Relaxed surfaces of La2NiN (Cmcm)

Miller indices refer to the conventional cell with roughly a = 3.8 Å, b = 22.3 Å, c = 3.8 Å. A slab's termination, or an adsorbate's site, needn't be the most stable one. Unless it was free, the lattice is the bulk crystal's, which may come from another functional.

A (010) slab (4 La, 2 N and 2 Ni atoms), relaxed in RPBE with the first 5 atoms held:
8
Lattice="3.876 0 0 0 3.8976 0 0 0 24.2942" pbc="T T F"
La 1.938 0.974 6.633
N 0 2.923 6.74
La 0 2.923 9.035
N 1.938 0.974 9.081
La 1.938 0.974 11.684
Ni 0 2.923 12.742
Ni 0 0.974 14.259
La 1.938 2.923 15.142

A (010) slab (4 La, 2 N and 2 Ni atoms), relaxed in RPBE with the first 4 atoms held:
8
Lattice="3.876 0 0 0 3.8976 0 0 0 24.2942" pbc="T T F"
La 1.938 2.923 6.675
Ni 0 0.974 7.564
Ni 0 2.923 9.108
La 1.938 0.974 10.111
La 0 2.923 12.79
N 1.938 0.974 12.859
N 0 2.923 15.078
La 1.938 0.974 15.22

A (010) slab with H added as an adsorbate (1 H, 8 La, 4 N and 4 Ni atoms), relaxed in RPBE with the first 10 atoms held:
17
Lattice="3.876 3.8976 0 -3.876 3.8976 0 0 0 24.2942" pbc="T T F"
La -1.938 4.872 6.633
La 1.938 4.872 6.633
N 0 2.923 6.74
N 0 6.821 6.74
La 0 2.923 9.035
La 0 6.821 9.035
N -1.938 4.872 9.081
N 1.938 4.872 9.081
La -1.938 4.872 11.684
La 1.938 4.872 11.684
Ni 0 2.882 12.765
Ni 0 6.862 12.765
Ni 0 4.872 14.236
Ni 0 0.974 14.389
La -1.938 2.923 15.128
La 1.938 2.923 15.128
H 0 0.974 15.989

A (010) slab with H added as an adsorbate (1 H, 8 La, 4 N and 4 Ni atoms), relaxed in RPBE with the first 8 atoms held:
17
Lattice="3.876 3.8976 0 -3.876 3.8976 0 0 0 24.2942" pbc="T T F"
La -1.938 2.923 6.675
La 1.938 2.923 6.675
Ni 0 0.974 7.564
Ni 0 4.872 7.564
Ni 0 2.923 9.108
Ni 0 6.821 9.108
La -1.938 4.872 10.111
La 1.938 4.872 10.111
La 0 2.923 12.759
La -0.001 6.821 12.778
N -1.939 4.869 12.886
N 1.937 4.875 12.886
N 0.033 6.821 15.095
La -1.946 4.862 15.188
La 1.93 4.882 15.188
N -0.006 2.923 15.25
H -0.006 2.923 16.295

A (010) slab with S added as an adsorbate (8 La, 4 N, 4 Ni and 1 S atoms), relaxed in RPBE with the first 10 atoms held:
17
Lattice="3.876 3.8976 0 -3.876 3.8976 0 0 0 24.2942" pbc="T T F"
La -1.938 4.872 6.633
La 1.938 4.872 6.633
N 0 2.923 6.74
N 0 6.821 6.74
La 0 2.923 9.035
La 0 6.821 9.035
N -1.938 4.872 9.081
N 1.938 4.872 9.081
La -1.938 4.872 11.684
La 1.938 4.872 11.684
Ni 0 2.947 12.714
Ni 0 6.797 12.714
Ni 0 0.974 14.125
Ni 0 4.872 14.206
La -1.938 2.923 15.303
La 1.938 2.923 15.303
S 0 0.974 16.473

A (010) slab with N added as an adsorbate (8 La, 5 N and 4 Ni atoms), relaxed in RPBE with the first 10 atoms held:
17
Lattice="3.876 3.8976 0 -3.876 3.8976 0 0 0 24.2942" pbc="T T F"
La -1.938 4.872 6.633
La 1.938 4.872 6.633
N 0 2.923 6.74
N 0 6.821 6.74
La 0 2.923 9.035
La 0 6.821 9.035
N -1.938 4.872 9.081
N 1.938 4.872 9.081
La -1.938 4.872 11.684
La 1.938 4.872 11.684
Ni 0 3.007 12.698
Ni 0 6.766 12.681
Ni 0 0.924 13.971
Ni 0 4.956 14.223
La -1.836 2.962 15.377
La 1.836 2.962 15.377
N 0 1.521 15.75

A (010) slab with N added as an adsorbate (8 La, 5 N and 4 Ni atoms), relaxed in RPBE with the first 10 atoms held:
17
Lattice="3.876 3.8976 0 -3.876 3.8976 0 0 0 24.2942" pbc="T T F"
La -1.938 4.872 6.633
La 1.938 4.872 6.633
N 0 2.923 6.74
N 0 6.821 6.74
La 0 2.923 9.035
La 0 6.821 9.035
N -1.938 4.872 9.081
N 1.938 4.872 9.081
La -1.938 4.872 11.684
La 1.938 4.872 11.684
Ni 0 2.996 12.716
Ni 0 6.748 12.716
Ni 0 0.974 13.951
Ni 0 4.872 14.268
La -1.938 2.923 15.394
La 1.938 2.923 15.394
N 0 0.974 15.78

A (010) slab with C added as an adsorbate (1 C, 8 La, 4 N and 4 Ni atoms), relaxed in RPBE with the first 10 atoms held:
17
Lattice="3.876 3.8976 0 -3.876 3.8976 0 0 0 24.2942" pbc="T T F"
La -1.938 4.872 6.633
La 1.938 4.872 6.633
N 0 2.923 6.74
N 0 6.821 6.74
La 0 2.923 9.035
La 0 6.821 9.035
N -1.938 4.872 9.081
N 1.938 4.872 9.081
La -1.938 4.872 11.684
La 1.938 4.872 11.684
Ni -0.003 2.867 12.723
Ni -0.003 6.878 12.723
Ni 0.023 4.872 13.994
Ni 0.078 0.974 14.229
La -1.875 2.905 15.395
La 2.001 2.942 15.395
C 0.199 4.872 15.791

A (010) slab with C added as an adsorbate (1 C, 8 La, 4 N and 4 Ni atoms), relaxed in RPBE with the first 8 atoms held:
17
Lattice="3.876 3.8976 0 -3.876 3.8976 0 0 0 24.2942" pbc="T T F"
La -1.938 2.923 6.675
La 1.938 2.923 6.675
Ni 0 0.974 7.564
Ni 0 4.872 7.564
Ni 0 2.923 9.108
Ni 0 6.821 9.108
La -1.938 4.872 10.111
La 1.938 4.872 10.111
La -0.015 2.923 12.655
N -1.914 4.88 12.669
N 1.963 4.864 12.668
La 0.003 6.821 12.761
N -0.021 2.924 15.044
N -0.325 6.821 15.088
La 2.013 4.783 15.283
La -1.863 4.961 15.283
C 0.117 2.924 16.312

A (010) slab with C added as an adsorbate (1 C, 8 La, 4 N and 4 Ni atoms), relaxed in RPBE with the first 10 atoms held:
17
Lattice="3.876 3.8976 0 -3.876 3.8976 0 0 0 24.2942" pbc="T T F"
La -1.938 4.872 6.633
La 1.938 4.872 6.633
N 0 2.923 6.74
N 0 6.821 6.74
La 0 2.923 9.035
La 0 6.821 9.035
N -1.938 4.872 9.081
N 1.938 4.872 9.081
La -1.938 4.872 11.684
La 1.938 4.872 11.684
Ni 0 2.923 12.396
Ni 0 6.821 12.882
Ni 0 1.041 14.247
Ni 0 4.806 14.247
C 0 2.923 14.269
La -2.128 2.923 15.448
La 2.128 2.923 15.448

A (010) slab (8 La, 4 N and 4 Ni atoms), relaxed in RPBE with the first 8 atoms held:
16
Lattice="3.876 3.8976 0 -3.876 3.8976 0 0 0 24.2942" pbc="T T F"
La -1.938 2.923 6.675
La 1.938 2.923 6.675
Ni 0 0.974 7.564
Ni 0 4.872 7.564
Ni 0 2.923 9.108
Ni 0 6.821 9.108
La -1.938 4.872 10.111
La 1.938 4.872 10.111
La -0.011 2.923 12.784
N -1.944 4.855 12.838
N 1.934 4.889 12.838
La 0.008 6.821 12.782
N 0.232 2.923 15.078
N -0.25 6.821 15.077
La 1.936 4.756 15.229
La -1.94 4.988 15.229

A (111) slab (16 La, 8 N and 8 Ni atoms), relaxed in r2SCAN:
32
Lattice="5.406 0 0 1.3477 11.2825 0 0 0 24.851" pbc="T T F"
La 3.36 2.1 7.839
Ni 0.734 1.148 8.086
La 0.681 4.571 8.448
N 3.348 4.452 8.533
La 3.381 6.948 8.691
La 6.085 9.567 8.667
N 6.087 7.018 8.809
Ni 3.354 10.557 8.956
Ni 3.427 0.665 10.332
La 0.69 1.589 10.633
N 0.687 4.27 10.825
La 3.383 4.225 10.983
N 3.391 6.756 11.073
La 6.089 6.74 11.247
La 3.396 9.381 11.483
Ni 6.1 10.313 11.577
Ni 0.669 0.322 13.274
La 3.373 1.254 13.368
La 0.68 3.894 13.604
N 3.378 3.879 13.778
La 3.386 6.41 13.868
N 6.082 6.365 14.026
La 6.079 9.046 14.218
Ni 3.342 9.97 14.519
Ni 3.414 0.078 15.895
N 0.682 3.617 16.042
La 0.684 1.067 16.184
La 3.388 3.687 16.16
N 3.421 6.183 16.318
La 6.088 6.063 16.403
Ni 6.035 9.486 16.765
La 3.409 8.534 17.012

A (101) slab (32 La, 16 N and 16 Ni atoms), relaxed in r2SCAN:
64
Lattice="5.406 0 0 0 22.4025 0 0 0 25.1005" pbc="T T F"
La 3.342 1.901 7.744
La 0.639 9.3 7.744
Ni 0.708 1.002 8.099
La 0.655 4.407 8.121
La 3.358 6.794 8.121
Ni 3.411 10.199 8.099
N 3.329 4.299 8.212
N 0.626 6.902 8.212
La 2.048 12.991 8.932
La 4.751 20.613 8.932
Ni 4.711 11.975 9.13
Ni 2.008 21.629 9.13
La 4.761 15.607 9.215
La 2.058 17.997 9.215
N 2.056 15.529 9.331
N 4.759 18.075 9.331
Ni 3.429 0.737 10.363
Ni 0.726 10.464 10.363
N 0.659 4.371 10.513
N 3.363 6.83 10.513
La 0.681 1.695 10.602
La 3.384 9.506 10.602
La 3.361 4.339 10.684
La 0.658 6.862 10.684
N 4.766 15.533 11.615
N 2.063 18.071 11.615
La 4.761 12.877 11.748
La 2.058 20.727 11.748
Ni 2.055 11.951 11.766
La 2.061 15.534 11.774
La 4.764 18.07 11.774
Ni 4.758 21.653 11.766
Ni 0.663 0.749 13.334
La 0.657 4.333 13.327
La 3.36 6.868 13.327
Ni 3.366 10.452 13.334
La 3.363 1.676 13.353
La 0.66 9.526 13.353
N 3.358 4.331 13.486
N 0.655 6.87 13.486
La 4.763 15.541 14.417
La 2.06 18.063 14.417
La 2.037 12.897 14.498
La 4.74 20.707 14.498
N 2.059 15.572 14.588
N 4.762 18.032 14.588
Ni 4.695 11.938 14.738
Ni 1.992 21.666 14.738
N 0.662 4.328 15.77
N 3.365 6.873 15.77
La 3.364 4.405 15.886
La 0.661 6.796 15.886
Ni 3.413 0.773 15.971
Ni 0.71 10.428 15.971
La 0.67 1.79 16.169
La 3.373 9.412 16.169
N 4.795 15.5 16.888
N 2.092 18.104 16.888
Ni 2.01 12.204 17.002
La 2.063 15.608 16.979
La 4.766 17.995 16.979
Ni 4.713 21.4 17.002
La 4.782 13.103 17.356
La 2.079 20.501 17.356

A (130) slab (16 La, 8 N and 8 Ni atoms), relaxed in r2SCAN:
32
Lattice="3.828 0 0 0 12.5799 0 0 0 28.6415" pbc="T T F"
La 2.871 6.831 8.115
La 0.957 3.48 8.211
Ni 0.957 0.598 9.032
N 0.957 5.839 9.311
Ni 2.871 1.983 9.434
N 2.871 8.598 9.446
La 2.871 11.063 9.767
La 0.957 7.997 10.896
La 2.871 4.835 11.31
La 0.957 1.563 11.58
Ni 0.957 11.05 12.02
N 2.871 7.041 12.588
N 0.957 3.962 12.785
Ni 2.871 12.269 12.791
La 2.871 9.314 13.688
La 0.957 6.08 14.135
La 2.871 3.025 14.506
La 0.957 12.371 14.954
N 2.871 5.143 15.857
Ni 0.957 9.416 15.85
N 0.957 2.064 16.054
Ni 2.871 10.635 16.621
La 2.871 7.542 17.062
La 0.957 4.27 17.332
La 2.871 1.108 17.746
La 0.957 10.622 18.874
N 0.957 0.507 19.196
Ni 0.957 7.122 19.208
N 2.871 3.266 19.331
Ni 2.871 8.507 19.61
La 2.871 5.625 20.431
La 0.957 2.274 20.527
